Relaxed structures from a DFT study of the Si-terminated fluorite CoSi2(111) / 3.3 C atoms per nm² / Si-terminated fluorite CoSi2(111) junction

They can include metastable forms and reference structures, such as a clean host or a free molecule. Learned potentials proposed many of the starting structures, and made any amorphous part.

The stack (2 C, 40 Co and 80 Si atoms), relaxed in r2SCAN under constraints:
122
Lattice="6.5102 0 0 -3.2551 9.3966 0 0 0 37" pbc="T T F"
Si 2.17 0 6.5
Si 5.425 1.879 6.5
Si 2.17 3.759 6.5
Si -1.085 5.638 6.5
Si 2.17 7.517 6.5
Co 0 0 7.267
Co 3.255 1.879 7.267
Co 0 3.759 7.267
Co 3.255 5.638 7.267
Co 0 7.517 7.267
Si 4.34 0 8.034
Si 1.085 1.879 8.034
Si 4.34 3.759 8.034
Si 1.085 5.638 8.034
Si -2.17 7.517 8.034
Si 0 0 9.569
Si 3.255 1.879 9.569
Si 0 3.759 9.569
Si 3.255 5.638 9.569
Si 0 7.517 9.569
Co 4.34 0 10.336
Co 1.085 1.879 10.336
Co 4.34 3.759 10.336
Co 1.085 5.638 10.336
Co -2.17 7.517 10.336
Si 2.17 0 11.103
Si 5.425 1.879 11.103
Si 2.17 3.759 11.103
Si -1.085 5.638 11.103
Si 2.17 7.517 11.103
Si 4.327 0.002 12.638
Si 1.096 1.872 12.635
Si 4.339 3.771 12.634
Si 1.092 5.654 12.64
Si -2.173 7.528 12.642
Co 5.428 1.881 13.362
Co 2.167 3.757 13.41
Co -1.075 5.653 13.411
Co 2.157 7.537 13.429
Co -1.085 9.393 13.453
Si -0.001 3.763 14.146
Si 3.256 5.652 14.127
Si 6.504 0.009 14.178
Si 3.26 1.883 14.167
Si -0.005 7.516 14.221
Si 5.426 1.89 15.579
Si 2.181 3.761 15.684
Si -1.088 5.626 15.687
Si 2.152 7.572 15.713
Si -1.084 9.393 15.745
Co 3.246 5.694 16.418
Co 6.469 0.084 16.536
Co 3.335 1.909 16.509
Co -0.01 3.701 16.483
Co -0.023 7.455 16.613
Si 1.189 1.897 17.207
Si 4.309 3.876 17.18
Si 1.11 5.59 17.156
Si 1.023 9.338 17.248
Si -2.233 7.56 17.263
Co 5.393 1.916 18.022
Si 0.088 3.86 18.74
Si 3.301 5.661 18.7
Si 3.135 1.999 18.81
Si 3.219 9.392 18.83
Si -0.153 7.686 18.881
C 1.416 5.26 19.165
Co 0.983 1.95 19.53
Co 4.471 3.856 19.512
Co 4.264 0.189 19.552
Co -2.352 7.532 19.618
C 0.76 6.292 19.993
Si 2.209 3.781 20.282
Si 2.069 0.084 20.359
Si -1.189 5.781 20.421
Si 2.052 7.755 20.448
Si 5.386 1.98 20.463
Si 4.238 0.188 21.909
Si 0.988 2.033 21.884
Si 4.271 3.919 21.894
Si -2.279 7.684 21.942
Si 0.947 5.882 21.978
Co 2.051 3.984 22.517
Co 2.082 0.176 22.641
Co 5.331 2.064 22.687
Co -1.212 5.802 22.675
Co 2.062 7.723 22.696
Si 6.427 0.193 23.444
Si 3.134 2.092 23.421
Si -0.09 3.935 23.435
Si 3.136 5.821 23.439
Si -0.122 7.7 23.444
Si 2.069 0.189 24.968
Si 5.324 2.068 24.968
Si 2.069 3.948 24.968
Si -1.186 5.827 24.968
Si 2.069 7.706 24.968
Co 6.409 0.189 25.735
Co 3.154 2.068 25.735
Co -0.101 3.948 25.735
Co 3.154 5.827 25.735
Co -0.101 7.706 25.735
Si 4.239 0.189 26.502
Si 0.984 2.068 26.502
Si 4.239 3.948 26.502
Si 0.984 5.827 26.502
Si -2.271 7.706 26.502
Si 6.409 0.189 28.037
Si 3.154 2.068 28.037
Si -0.101 3.948 28.037
Si 3.154 5.827 28.037
Si -0.101 7.706 28.037
Co 4.239 0.189 28.804
Co 0.984 2.068 28.804
Co 4.239 3.948 28.804
Co 0.984 5.827 28.804
Co -2.271 7.706 28.804
Si 2.069 0.189 29.571
Si 5.324 2.068 29.571
Si 2.069 3.948 29.571
Si -1.186 5.827 29.571
Si 2.069 7.706 29.571

The stack (2 C, 40 Co and 80 Si atoms), relaxed in r2SCAN under constraints:
122
Lattice="6.5102 0 0 -3.2551 9.3966 0 0 0 37" pbc="T T F"
Si 2.17 0 6.5
Si 5.425 1.879 6.5
Si 2.17 3.759 6.5
Si -1.085 5.638 6.5
Si 2.17 7.517 6.5
Co 0 0 7.267
Co 3.255 1.879 7.267
Co 0 3.759 7.267
Co 3.255 5.638 7.267
Co 0 7.517 7.267
Si 4.34 0 8.034
Si 1.085 1.879 8.034
Si 4.34 3.759 8.034
Si 1.085 5.638 8.034
Si -2.17 7.517 8.034
Si 0 0 9.569
Si 3.255 1.879 9.569
Si 0 3.759 9.569
Si 3.255 5.638 9.569
Si 0 7.517 9.569
Co 4.34 0 10.336
Co 1.085 1.879 10.336
Co 4.34 3.759 10.336
Co 1.085 5.638 10.336
Co -2.17 7.517 10.336
Si 2.17 0 11.103
Si 5.425 1.879 11.103
Si 2.17 3.759 11.103
Si -1.085 5.638 11.103
Si 2.17 7.517 11.103
Si 4.339 0.011 12.639
Si 1.083 1.878 12.633
Si 4.324 3.757 12.639
Si 1.092 5.638 12.637
Si -2.159 7.512 12.635
Co 2.162 0.01 13.414
Co 5.434 1.896 13.403
Co 2.15 3.746 13.432
Co -1.076 5.621 13.411
Co 2.177 7.527 13.403
Si 3.256 5.639 14.129
Si -0.001 7.517 14.128
Si 6.507 0.005 14.172
Si 3.254 1.878 14.175
Si 0 3.764 14.22
Si 5.443 1.903 15.628
Si 2.152 0.006 15.697
Si 2.165 3.739 15.714
Si -1.095 5.609 15.69
Si 2.165 7.543 15.679
Co 3.239 5.661 16.422
Co -0.036 7.489 16.425
Co 6.478 0.048 16.533
Co 3.317 1.871 16.511
Co 0.004 3.755 16.662
Si 1.167 1.858 17.238
Si 4.263 3.827 17.218
Si 1.103 5.681 17.179
Si -2.175 7.504 17.218
Si 1.03 9.297 17.192
Co 5.355 1.854 18.022
Si 3.296 5.642 18.701
Si 0.044 7.534 18.707
Si 3.073 1.789 18.824
Si 3.311 9.193 18.81
Si -0.086 3.71 18.924
C 1.394 6.106 19.177
Co 4.356 0.011 19.509
Co 4.16 3.674 19.545
Co 0.908 1.755 19.564
Co -2.021 7.357 19.575
C 0.786 5.069 20.035
Si 2.236 7.53 20.289
Si -1.094 9.316 20.342
Si 2.05 3.542 20.431
Si -1.205 5.454 20.432
Si 5.32 1.827 20.466
Si 0.981 1.702 21.905
Si 4.229 3.604 21.929
Si -2.238 7.358 21.906
Si 1.003 9.258 21.868
Si 0.956 5.421 21.99
Co 2.049 7.318 22.532
Co -1.162 9.23 22.629
Co 5.332 1.723 22.684
Co 2.073 3.563 22.682
Co -1.211 5.471 22.684
Si 3.167 1.696 23.446
Si -0.103 3.587 23.445
Si 3.134 5.477 23.434
Si -0.098 7.356 23.432
Si 3.15 9.2 23.415
Si 5.326 1.707 24.966
Si 2.071 3.586 24.966
Si -1.184 5.465 24.966
Si 2.071 7.345 24.966
Si -1.184 9.224 24.966
Co 3.156 1.707 25.733
Co -0.099 3.586 25.733
Co 3.156 5.465 25.733
Co -0.099 7.345 25.733
Co 3.156 9.224 25.733
Si 0.986 1.707 26.5
Si 4.241 3.586 26.5
Si 0.986 5.465 26.5
Si -2.269 7.345 26.5
Si 0.986 9.224 26.5
Si 3.156 1.707 28.035
Si -0.099 3.586 28.035
Si 3.156 5.465 28.035
Si -0.099 7.345 28.035
Si 3.156 9.224 28.035
Co 0.986 1.707 28.802
Co 4.241 3.586 28.802
Co 0.986 5.465 28.802
Co -2.269 7.345 28.802
Co 0.986 9.224 28.802
Si 5.326 1.707 29.569
Si 2.071 3.586 29.569
Si -1.184 5.465 29.569
Si 2.071 7.345 29.569
Si -1.184 9.224 29.569

The stack (2 C, 40 Co and 80 Si atoms), relaxed in r2SCAN under constraints:
122
Lattice="6.5102 0 0 -3.2551 9.3966 0 0 0 37" pbc="T T F"
Si 2.17 0 6.5
Si 5.425 1.879 6.5
Si 2.17 3.759 6.5
Si -1.085 5.638 6.5
Si 2.17 7.517 6.5
Co 0 0 7.267
Co 3.255 1.879 7.267
Co 0 3.759 7.267
Co 3.255 5.638 7.267
Co 0 7.517 7.267
Si 4.34 0 8.034
Si 1.085 1.879 8.034
Si 4.34 3.759 8.034
Si 1.085 5.638 8.034
Si -2.17 7.517 8.034
Si 0 0 9.569
Si 3.255 1.879 9.569
Si 0 3.759 9.569
Si 3.255 5.638 9.569
Si 0 7.517 9.569
Co 4.34 0 10.336
Co 1.085 1.879 10.336
Co 4.34 3.759 10.336
Co 1.085 5.638 10.336
Co -2.17 7.517 10.336
Si 2.17 0 11.103
Si 5.425 1.879 11.103
Si 2.17 3.759 11.103
Si -1.085 5.638 11.103
Si 2.17 7.517 11.103
Si 1.098 1.889 12.631
Si 4.335 3.76 12.638
Si 1.087 5.64 12.647
Si -2.161 7.521 12.638
Si 1.09 9.39 12.634
Co 2.176 0.017 13.412
Co 5.437 1.875 13.365
Co 2.173 3.76 13.439
Co -1.101 5.634 13.428
Co 2.183 7.517 13.423
Si -0.001 7.518 14.126
Si 3.273 1.884 14.175
Si -0.005 3.76 14.157
Si 3.242 5.644 14.21
Si -3.242 9.396 14.167
Si 5.457 1.864 15.58
Si 2.184 0.023 15.695
Si 2.182 3.742 15.721
Si -1.14 5.615 15.71
Si 2.177 7.557 15.704
Co -0.042 7.503 16.41
Co 0.02 0.067 16.528
Co 3.385 1.875 16.531
Co -0.028 3.687 16.495
Co 3.176 5.673 16.595
Si 1 5.638 17.144
Si 1.233 1.897 17.216
Si 4.306 3.839 17.235
Si 1.082 9.291 17.202
Si -2.165 7.547 17.257
Co 5.471 1.836 18.049
Si 0.048 3.872 18.743
Si 0.002 7.556 18.696
Si 3.24 1.849 18.834
Si -3.1 9.368 18.831
Si 3.439 5.66 18.854
C 0.605 5.723 19.151
Co 4.45 3.676 19.536
Co 1.201 9.321 19.535
Co 1.092 2.045 19.55
Co -2.04 7.564 19.597
C 1.815 5.687 19.985
Si -1.044 5.631 20.3
Si 2.267 0.063 20.354
Si 2.352 3.756 20.421
Si 2.382 7.571 20.446
Si 5.502 1.837 20.455
Si 1.246 1.901 21.913
Si 4.526 3.755 21.894
Si -1.981 7.538 21.908
Si 1.253 9.393 21.913
Si 1.364 5.652 21.982
Co -0.828 5.645 22.535
Co 2.347 0.016 22.633
Co 5.597 1.895 22.675
Co 2.38 3.754 22.677
Co 2.375 7.547 22.696
Si 0.196 0.029 23.444
Si 3.441 1.877 23.448
Si 0.193 3.763 23.437
Si 3.498 5.65 23.426
Si 0.181 7.539 23.434
Si 2.374 0.01 24.968
Si 5.629 1.889 24.968
Si 2.374 3.769 24.968
Si -0.881 5.648 24.968
Si 2.374 7.527 24.968
Co 0.204 0.01 25.735
Co 3.459 1.889 25.735
Co 0.204 3.769 25.735
Co 3.459 5.648 25.735
Co 0.204 7.527 25.735
Si 4.544 0.01 26.502
Si 1.289 1.889 26.502
Si 4.544 3.769 26.502
Si 1.289 5.648 26.502
Si -1.966 7.527 26.502
Si 0.204 0.01 28.037
Si 3.459 1.889 28.037
Si 0.204 3.769 28.037
Si 3.459 5.648 28.037
Si 0.204 7.527 28.037
Co 4.544 0.01 28.804
Co 1.289 1.889 28.804
Co 4.544 3.769 28.804
Co 1.289 5.648 28.804
Co -1.966 7.527 28.804
Si 2.374 0.01 29.571
Si 5.629 1.889 29.571
Si 2.374 3.769 29.571
Si -0.881 5.648 29.571
Si 2.374 7.527 29.571

The stack (2 C, 40 Co and 80 Si atoms), relaxed in r2SCAN under constraints:
122
Lattice="6.5102 0 0 -3.2551 9.3966 0 0 0 37" pbc="T T F"
Si 2.17 0 6.5
Si 5.425 1.879 6.5
Si 2.17 3.759 6.5
Si -1.085 5.638 6.5
Si 2.17 7.517 6.5
Co 0 0 7.267
Co 3.255 1.879 7.267
Co 0 3.759 7.267
Co 3.255 5.638 7.267
Co 0 7.517 7.267
Si 4.34 0 8.034
Si 1.085 1.879 8.034
Si 4.34 3.759 8.034
Si 1.085 5.638 8.034
Si -2.17 7.517 8.034
Si 0 0 9.569
Si 3.255 1.879 9.569
Si 0 3.759 9.569
Si 3.255 5.638 9.569
Si 0 7.517 9.569
Co 4.34 0 10.336
Co 1.085 1.879 10.336
Co 4.34 3.759 10.336
Co 1.085 5.638 10.336
Co -2.17 7.517 10.336
Si 2.17 0 11.103
Si 5.425 1.879 11.103
Si 2.17 3.759 11.103
Si -1.085 5.638 11.103
Si 2.17 7.517 11.103
Si 1.109 1.877 12.626
Si 4.35 3.77 12.625
Si 1.063 5.647 12.637
Si 1.089 9.386 12.639
Si -2.161 7.54 12.653
Co 5.467 1.885 13.362
Co 2.174 3.773 13.381
Co -1.112 5.631 13.435
Co 2.156 7.513 13.43
Co 2.188 0.041 13.512
Si 3.308 1.918 14.052
Si 0.008 3.758 14.147
Si 3.237 5.647 14.187
Si -0.017 7.498 14.188
Si 3.22 9.386 14.158
Si 5.486 1.872 15.612
Si 2.236 3.742 15.622
Si -1.131 5.534 15.715
Si 2.069 7.439 15.725
Si -1.247 9.236 15.754
C 3.575 2.258 16.007
Co 0.131 3.631 16.484
Co 3.187 5.55 16.549
Co -0.141 7.412 16.5
Co 3.055 9.366 16.499
C 2.94 1.211 16.841
Si 4.379 3.722 17.148
Si 1.009 1.704 17.319
Si 0.974 5.677 17.264
Si -2.295 7.488 17.302
Si 0.968 9.202 17.349
Co 1.975 3.838 18.156
Si 3.109 1.689 18.829
Si -0.131 7.454 18.84
Si 3.137 9.354 18.842
Si -0.217 3.704 18.851
Si 3.172 5.69 18.861
Co 4.132 3.622 19.42
Co 0.978 1.885 19.565
Co 0.951 5.571 19.599
Co -2.278 7.502 19.62
Co 0.981 9.313 19.631
Si -1.235 5.559 20.347
Si 5.304 1.819 20.361
Si 2.043 7.446 20.397
Si -1.21 9.362 20.392
Si 2.034 3.714 20.476
Si 4.203 3.694 21.848
Si 0.953 1.831 21.912
Si 0.945 5.597 21.92
Si -2.308 7.471 21.926
Si 0.948 9.345 21.932
Co 5.295 1.845 22.648
Co -1.234 5.563 22.634
Co 2.044 3.715 22.688
Co 2.031 7.467 22.678
Co -1.224 9.352 22.674
Si 3.129 1.831 23.438
Si -0.131 3.711 23.443
Si 3.122 5.592 23.444
Si -0.151 7.457 23.436
Si 3.112 9.352 23.439
Si 5.29 1.835 24.974
Si 2.035 3.714 24.974
Si -1.221 5.594 24.974
Si 2.035 7.473 24.974
Si -1.221 9.352 24.974
Co 3.12 1.835 25.741
Co -0.135 3.714 25.741
Co 3.12 5.594 25.741
Co -0.135 7.473 25.741
Co 3.12 9.352 25.741
Si 0.95 1.835 26.508
Si 4.205 3.714 26.508
Si 0.95 5.594 26.508
Si -2.306 7.473 26.508
Si 0.95 9.352 26.508
Si 3.12 1.835 28.043
Si -0.135 3.714 28.043
Si 3.12 5.594 28.043
Si -0.135 7.473 28.043
Si 3.12 9.352 28.043
Co 0.95 1.835 28.81
Co 4.205 3.714 28.81
Co 0.95 5.594 28.81
Co -2.306 7.473 28.81
Co 0.95 9.352 28.81
Si 5.29 1.835 29.577
Si 2.035 3.714 29.577
Si -1.221 5.594 29.577
Si 2.035 7.473 29.577
Si -1.221 9.352 29.577

The stack (2 C, 40 Co and 80 Si atoms), relaxed in r2SCAN under constraints:
122
Lattice="6.5102 0 0 -3.2551 9.3966 0 0 0 37" pbc="T T F"
Si 2.17 0 6.5
Si 5.425 1.879 6.5
Si 2.17 3.759 6.5
Si -1.085 5.638 6.5
Si 2.17 7.517 6.5
Co 0 0 7.267
Co 3.255 1.879 7.267
Co 0 3.759 7.267
Co 3.255 5.638 7.267
Co 0 7.517 7.267
Si 4.34 0 8.034
Si 1.085 1.879 8.034
Si 4.34 3.759 8.034
Si 1.085 5.638 8.034
Si -2.17 7.517 8.034
Si 0 0 9.569
Si 3.255 1.879 9.569
Si 0 3.759 9.569
Si 3.255 5.638 9.569
Si 0 7.517 9.569
Co 4.34 0 10.336
Co 1.085 1.879 10.336
Co 4.34 3.759 10.336
Co 1.085 5.638 10.336
Co -2.17 7.517 10.336
Si 2.17 0 11.103
Si 5.425 1.879 11.103
Si 2.17 3.759 11.103
Si -1.085 5.638 11.103
Si 2.17 7.517 11.103
Si 1.06 1.881 12.509
Si 4.339 3.77 12.633
Si 1.101 5.615 12.631
Si -2.155 7.541 12.632
Si 1.084 9.388 12.633
Co -1.087 5.678 13.418
Co 2.167 7.479 13.417
Co 2.161 0.055 13.456
Co 5.378 1.881 13.52
Co 2.161 3.706 13.456
Si -0.038 3.873 14.136
Si 3.217 9.285 14.135
Si 3.3 1.881 14.178
Si 3.287 5.616 14.165
Si 0.032 7.542 14.166
Co 0.954 1.88 14.731
Si 2.377 3.768 15.726
Si -0.839 5.706 15.738
Si 2.416 7.453 15.737
Si -0.879 9.392 15.726
Si 5.568 1.883 15.855
C 2.939 1.882 16.274
Co 0.251 0.003 16.428
Co 0.252 3.761 16.429
Co 3.523 5.519 16.526
Co 0.268 7.643 16.526
C 4.128 1.883 17.101
Si 1.267 1.882 17.294
Si 1.322 5.665 17.282
Si -1.934 7.496 17.282
Si 4.727 3.811 17.421
Si 1.472 9.35 17.422
Si 0.357 -0.001 18.813
Si 0.357 3.764 18.814
Si 3.585 5.634 18.857
Si 0.33 7.525 18.857
Si 3.715 1.881 19.017
Co 1.512 1.881 19.522
Co 1.417 5.627 19.577
Co -1.838 7.533 19.577
Co 4.74 3.796 19.678
Co 1.485 9.364 19.679
Si 5.846 1.883 20.393
Si 2.539 3.783 20.386
Si -0.727 5.683 20.404
Si 2.528 7.478 20.404
Si -0.715 9.378 20.386
Si 1.464 1.884 21.892
Si 1.442 5.64 21.913
Si -1.813 7.525 21.913
Si 4.712 0.002 21.963
Si 4.712 3.765 21.963
Co 2.529 0.006 22.678
Co 5.809 1.884 22.683
Co 2.53 3.762 22.678
Co -0.723 5.655 22.693
Co 2.533 7.509 22.693
Si 3.623 1.884 23.444
Si 0.367 3.771 23.452
Si 3.616 5.638 23.455
Si 0.361 7.528 23.454
Si -2.888 9.393 23.452
Si 2.537 0.01 24.99
Si 5.792 1.89 24.99
Si 2.537 3.769 24.99
Si -0.719 5.648 24.99
Si 2.537 7.528 24.99
Co 0.367 0.01 25.757
Co 3.622 1.89 25.757
Co 0.367 3.769 25.757
Co 3.622 5.648 25.757
Co 0.367 7.528 25.757
Si 4.707 0.01 26.524
Si 1.452 1.89 26.524
Si 4.707 3.769 26.524
Si 1.452 5.648 26.524
Si -1.804 7.528 26.524
Si 0.367 0.01 28.058
Si 3.622 1.89 28.058
Si 0.367 3.769 28.058
Si 3.622 5.648 28.058
Si 0.367 7.528 28.058
Co 4.707 0.01 28.826
Co 1.452 1.89 28.826
Co 4.707 3.769 28.826
Co 1.452 5.648 28.826
Co -1.804 7.528 28.826
Si 2.537 0.01 29.593
Si 5.792 1.89 29.593
Si 2.537 3.769 29.593
Si -0.719 5.648 29.593
Si 2.537 7.528 29.593

The stack (2 C, 40 Co and 80 Si atoms), relaxed in r2SCAN under constraints:
122
Lattice="6.5102 0 0 -3.2551 9.3966 0 0 0 37" pbc="T T F"
Si 2.17 0 6.5
Si 5.425 1.879 6.5
Si 2.17 3.759 6.5
Si -1.085 5.638 6.5
Si 2.17 7.517 6.5
Co 0 0 7.267
Co 3.255 1.879 7.267
Co 0 3.759 7.267
Co 3.255 5.638 7.267
Co 0 7.517 7.267
Si 4.34 0 8.034
Si 1.085 1.879 8.034
Si 4.34 3.759 8.034
Si 1.085 5.638 8.034
Si -2.17 7.517 8.034
Si 0 0 9.569
Si 3.255 1.879 9.569
Si 0 3.759 9.569
Si 3.255 5.638 9.569
Si 0 7.517 9.569
Co 4.34 0 10.336
Co 1.085 1.879 10.336
Co 4.34 3.759 10.336
Co 1.085 5.638 10.336
Co -2.17 7.517 10.336
Si 2.17 0 11.103
Si 5.425 1.879 11.103
Si 2.17 3.759 11.103
Si -1.085 5.638 11.103
Si 2.17 7.517 11.103
Si 1.092 1.876 12.635
Si 4.358 3.764 12.63
Si 1.094 5.663 12.637
Si -2.186 7.508 12.639
Si 1.068 9.393 12.647
Co 5.428 1.879 13.412
Co 2.192 3.776 13.38
Co -1.085 5.645 13.404
Co 2.164 7.534 13.446
Co -1.115 9.369 13.423
Si 3.23 1.869 14.114
Si 0.043 3.812 14.133
Si 3.262 5.646 14.182
Si -0.004 7.518 14.209
Si 3.25 9.382 14.235
Si 5.671 1.956 15.583
Si 2.188 3.78 15.671
Si -1.062 5.653 15.67
Si -1.148 9.317 15.736
Si 2.165 7.489 15.752
Co 3.12 1.842 16.372
Co 0.07 3.811 16.463
Co 3.268 5.624 16.511
Co -0.033 7.457 16.551
Co 6.487 0.008 16.661
C 4.819 1.245 17.048
Si 1.109 1.892 17.325
Si 4.504 3.973 17.273
Si 1.127 5.599 17.345
Si -2.181 7.467 17.365
Si 1.143 8.955 17.568
C 4.207 2.271 17.906
Si 0.099 3.636 18.817
Si 3.28 5.458 18.866
Si -0.04 7.25 18.937
Si 3.261 9.155 19.001
Si 3.192 1.559 19.247
Co 4.439 3.484 19.601
Co 1.052 1.688 19.653
Co 1.141 5.431 19.674
Co -2.165 7.278 19.702
Co 1.054 9.093 19.8
Si 5.453 1.596 20.535
Si 2.207 3.558 20.455
Si -1.06 5.387 20.454
Si 2.202 7.267 20.525
Si -1.131 9.118 20.53
Si 1.094 1.649 22.008
Si 4.376 3.515 21.961
Si 1.104 5.399 21.999
Si -2.157 7.258 22.029
Si 1.099 9.135 22.084
Co 2.206 3.518 22.744
Co 5.44 1.639 22.793
Co -1.064 5.377 22.759
Co 2.193 7.258 22.806
Co -1.088 9.16 22.791
Si 3.267 1.642 23.543
Si 0.034 3.515 23.539
Si 3.281 5.38 23.546
Si 0.006 7.264 23.546
Si 3.264 9.151 23.557
Si 5.443 1.637 25.084
Si 2.188 3.516 25.084
Si -1.067 5.396 25.084
Si 2.188 7.275 25.084
Si -1.067 9.154 25.084
Co 3.273 1.637 25.852
Co 0.018 3.516 25.852
Co 3.273 5.396 25.852
Co 0.018 7.275 25.852
Co 3.273 9.154 25.852
Si 1.103 1.637 26.619
Si 4.358 3.516 26.619
Si 1.103 5.396 26.619
Si -2.152 7.275 26.619
Si 1.103 9.154 26.619
Si 3.273 1.637 28.153
Si 0.018 3.516 28.153
Si 3.273 5.396 28.153
Si 0.018 7.275 28.153
Si 3.273 9.154 28.153
Co 1.103 1.637 28.921
Co 4.358 3.516 28.921
Co 1.103 5.396 28.921
Co -2.152 7.275 28.921
Co 1.103 9.154 28.921
Si 5.443 1.637 29.688
Si 2.188 3.516 29.688
Si -1.067 5.396 29.688
Si 2.188 7.275 29.688
Si -1.067 9.154 29.688

One of the parted halves (2 C, 25 Co and 50 Si atoms), relaxed in r2SCAN with the first 30 atoms held:
77
Lattice="6.5102 0 0 -3.2551 9.3966 0 0 0 37" pbc="T T F"
Si 2.17 0 6.5
Si 5.425 1.879 6.5
Si 2.17 3.759 6.5
Si -1.085 5.638 6.5
Si 2.17 7.517 6.5
Co 0 0 7.267
Co 3.255 1.879 7.267
Co 0 3.759 7.267
Co 3.255 5.638 7.267
Co 0 7.517 7.267
Si 4.34 0 8.034
Si 1.085 1.879 8.034
Si 4.34 3.759 8.034
Si 1.085 5.638 8.034
Si -2.17 7.517 8.034
Si 0 0 9.569
Si 3.255 1.879 9.569
Si 0 3.759 9.569
Si 3.255 5.638 9.569
Si 0 7.517 9.569
Co 4.34 0 10.336
Co 1.085 1.879 10.336
Co 4.34 3.759 10.336
Co 1.085 5.638 10.336
Co -2.17 7.517 10.336
Si 2.17 0 11.103
Si 5.425 1.879 11.103
Si 2.17 3.759 11.103
Si -1.085 5.638 11.103
Si 2.17 7.517 11.103
Si 4.328 0 12.642
Si 1.095 1.874 12.638
Si 4.337 3.77 12.639
Si 1.089 5.651 12.643
Si -2.173 7.524 12.646
Co 5.428 1.883 13.359
Co 2.166 3.759 13.411
Co -1.079 5.647 13.412
Co 2.158 7.533 13.424
Co -1.086 9.394 13.443
Si 3.254 5.651 14.144
Si 6.505 0.008 14.176
Si 3.26 1.883 14.165
Si -0.001 3.763 14.153
Si -0.008 7.515 14.212
Si 5.429 1.886 15.575
Si 2.183 3.757 15.689
Si -1.096 5.618 15.688
Si 2.153 7.562 15.708
Si -1.087 9.394 15.734
Co 3.244 5.686 16.449
Co 6.477 0.077 16.53
Co 3.337 1.901 16.502
Co -0.008 3.699 16.495
Co -0.033 7.458 16.583
Si 1.193 1.894 17.228
Si 4.314 3.872 17.213
Si 1.102 5.595 17.154
Si 1.028 9.334 17.243
Si -2.244 7.556 17.28
Co 5.406 1.903 18.014
Si 3.274 5.652 18.741
Si 6.474 -0.001 18.835
Si 3.17 1.97 18.791
Si 0.101 3.861 18.766
Si -0.178 7.675 18.834
C 1.396 5.269 19.201
Co 4.256 0.146 19.546
Co 1.005 1.956 19.549
Co 4.495 3.846 19.541
Co -2.374 7.517 19.653
C 0.711 6.315 19.998
Si 2.066 0.036 20.22
Si 2.277 3.72 20.214
Si -1.116 5.808 20.32
Si 1.995 7.7 20.333
Si 5.398 1.884 20.416

One of the parted halves (15 Co and 30 Si atoms), relaxed in r2SCAN with the first 30 atoms held:
45
Lattice="6.5102 0 0 -3.2551 9.3966 0 0 0 37" pbc="T T F"
Si 2.069 0.189 24.968
Si 5.324 2.068 24.968
Si 2.069 3.948 24.968
Si -1.186 5.827 24.968
Si 2.069 7.706 24.968
Co 6.409 0.189 25.735
Co 3.154 2.068 25.735
Co -0.101 3.948 25.735
Co 3.154 5.827 25.735
Co -0.101 7.706 25.735
Si 4.239 0.189 26.502
Si 0.984 2.068 26.502
Si 4.239 3.948 26.502
Si 0.984 5.827 26.502
Si -2.271 7.706 26.502
Si 6.409 0.189 28.037
Si 3.154 2.068 28.037
Si -0.101 3.948 28.037
Si 3.154 5.827 28.037
Si -0.101 7.706 28.037
Co 4.239 0.189 28.804
Co 0.984 2.068 28.804
Co 4.239 3.948 28.804
Co 0.984 5.827 28.804
Co -2.271 7.706 28.804
Si 2.069 0.189 29.571
Si 5.324 2.068 29.571
Si 2.069 3.948 29.571
Si -1.186 5.827 29.571
Si 2.069 7.706 29.571
Si 4.235 0.19 22.011
Si 0.98 2.07 22.012
Si 4.235 3.949 22.012
Si 0.98 5.828 22.012
Si -2.275 7.708 22.011
Co 2.062 0.191 22.665
Co 5.317 2.071 22.665
Co 2.062 3.95 22.665
Co -1.193 5.829 22.665
Co 2.062 7.709 22.665
Si 6.402 0.191 23.439
Si 3.147 2.07 23.439
Si -0.108 3.949 23.439
Si 3.147 5.829 23.439
Si -0.109 7.708 23.439

One of the parted halves (20 Co and 40 Si atoms), relaxed in r2SCAN with the first 30 atoms held:
60
Lattice="6.5102 0 0 -3.2551 9.3966 0 0 0 37" pbc="T T F"
Si 2.17 0 6.5
Si 5.425 1.879 6.5
Si 2.17 3.759 6.5
Si -1.085 5.638 6.5
Si 2.17 7.517 6.5
Co 0 0 7.267
Co 3.255 1.879 7.267
Co 0 3.759 7.267
Co 3.255 5.638 7.267
Co 0 7.517 7.267
Si 4.34 0 8.034
Si 1.085 1.879 8.034
Si 4.34 3.759 8.034
Si 1.085 5.638 8.034
Si -2.17 7.517 8.034
Si 0 0 9.569
Si 3.255 1.879 9.569
Si 0 3.759 9.569
Si 3.255 5.638 9.569
Si 0 7.517 9.569
Co 4.34 0 10.336
Co 1.085 1.879 10.336
Co 4.34 3.759 10.336
Co 1.085 5.638 10.336
Co -2.17 7.517 10.336
Si 2.17 0 11.103
Si 5.425 1.879 11.103
Si 2.17 3.759 11.103
Si -1.085 5.638 11.103
Si 2.17 7.517 11.103
Si 4.342 0.005 12.652
Si 1.088 1.883 12.652
Si 4.341 3.762 12.652
Si 1.086 5.642 12.652
Si -2.169 7.521 12.652
Co 2.173 0.003 13.398
Co 5.428 1.885 13.397
Co 2.171 3.763 13.397
Co -1.085 5.642 13.396
Co 2.17 7.522 13.396
Si 0.002 0.004 14.167
Si 3.257 1.884 14.166
Si 0.002 3.763 14.167
Si 3.255 5.642 14.166
Si 0.001 7.52 14.167
Si 2.17 0.003 15.7
Si 5.423 1.881 15.699
Si 2.169 3.761 15.7
Si -1.087 5.64 15.698
Si 2.168 7.522 15.698
Co -0.001 0.003 16.454
Co 3.254 1.883 16.453
Co -0.003 3.761 16.455
Co 3.251 5.644 16.453
Co -0.003 7.519 16.454
Si 4.337 0.003 17.107
Si 1.084 1.884 17.106
Si 4.336 3.765 17.104
Si 1.081 5.641 17.102
Si -2.171 7.521 17.105
